Relaxed structures from a DFT study of one Mo atom on free-standing monolayer 1H-MoS2 with two neighbouring S vacancies in the upper face

They can include metastable forms and reference structures, such as a clean host or a free molecule. Learned potentials proposed many of the starting structures, and made any amorphous part.

A slab (Mo28S52, net moment 2 μB), relaxed in r2SCAN+rVV10:
80
Lattice="14.2758 8.2421 0 -14.2758 8.2421 0 0 0 17" pbc="T T F"
S 0.831 15.06 6.746
S -0.819 1.474 6.818
S 11.771 6.813 6.881
S 2.352 1.435 6.974
S -2.423 4.184 6.976
S 0.798 4.151 7.021
S -10.256 6.822 6.962
S 10.264 9.619 6.992
S 2.376 12.341 7.031
S -0.807 12.35 7.018
S -5.571 4.12 7.071
S 3.953 4.104 7.14
S 7.104 4.128 7.142
S -7.142 6.877 7.085
S -3.991 6.902 7.087
S -0.806 6.909 7.074
S 2.376 6.86 7.125
S 8.7 6.874 7.109
S -8.762 9.644 7.105
S -5.588 9.634 7.122
S -2.4 9.637 7.096
S 0.784 9.615 7.091
S 3.953 9.596 7.118
S 7.12 9.592 7.106
S 5.567 12.326 7.065
S -4.012 12.354 7.085
S 5.535 6.852 7.151
Mo -0.744 16.041 8.193
Mo -2.364 2.322 8.441
Mo -11.964 7.759 8.383
Mo 0.668 2.272 8.488
Mo 0.775 13.384 8.503
Mo -7.152 5.033 8.631
Mo -3.975 5.043 8.609
Mo -0.819 5.033 8.576
Mo -8.764 7.785 8.609
Mo -2.396 7.801 8.645
Mo 10.373 7.817 8.571
Mo -10.387 10.485 8.649
Mo 8.733 10.528 8.621
Mo -0.793 10.561 8.63
Mo 2.355 10.551 8.639
Mo -2.358 13.299 8.561
Mo 3.955 13.27 8.572
Mo 2.341 5.007 8.662
Mo 5.524 5.024 8.711
Mo 8.722 5.048 8.669
Mo -5.574 7.791 8.659
Mo 0.775 7.789 8.656
Mo 3.946 7.779 8.693
Mo 7.139 7.784 8.685
Mo -7.176 10.534 8.688
Mo -3.981 10.548 8.662
Mo 5.546 10.526 8.659
S -2.078 15.219 10.037
S -2.354 4.05 10.108
S 0.686 4.02 10.134
S -10.454 6.872 10.064
S 10.445 9.638 10.104
S -0.751 12.481 10.129
S 2.318 12.473 10.124
S 2.009 1.185 10.16
S -5.547 4.118 10.177
S 3.897 4.062 10.231
S 7.135 4.125 10.248
S -0.818 6.841 10.179
S 2.338 6.844 10.227
S -7.188 6.866 10.189
S -3.974 6.857 10.196
S 8.808 6.908 10.188
S -8.8 9.578 10.208
S -5.568 9.619 10.225
S -2.374 9.643 10.202
S 0.775 9.641 10.201
S 3.937 9.644 10.22
S 7.16 9.631 10.216
S -3.918 12.41 10.183
S 5.52 12.382 10.178
Mo 0.496 15.74 10.189
S 5.542 6.872 10.254
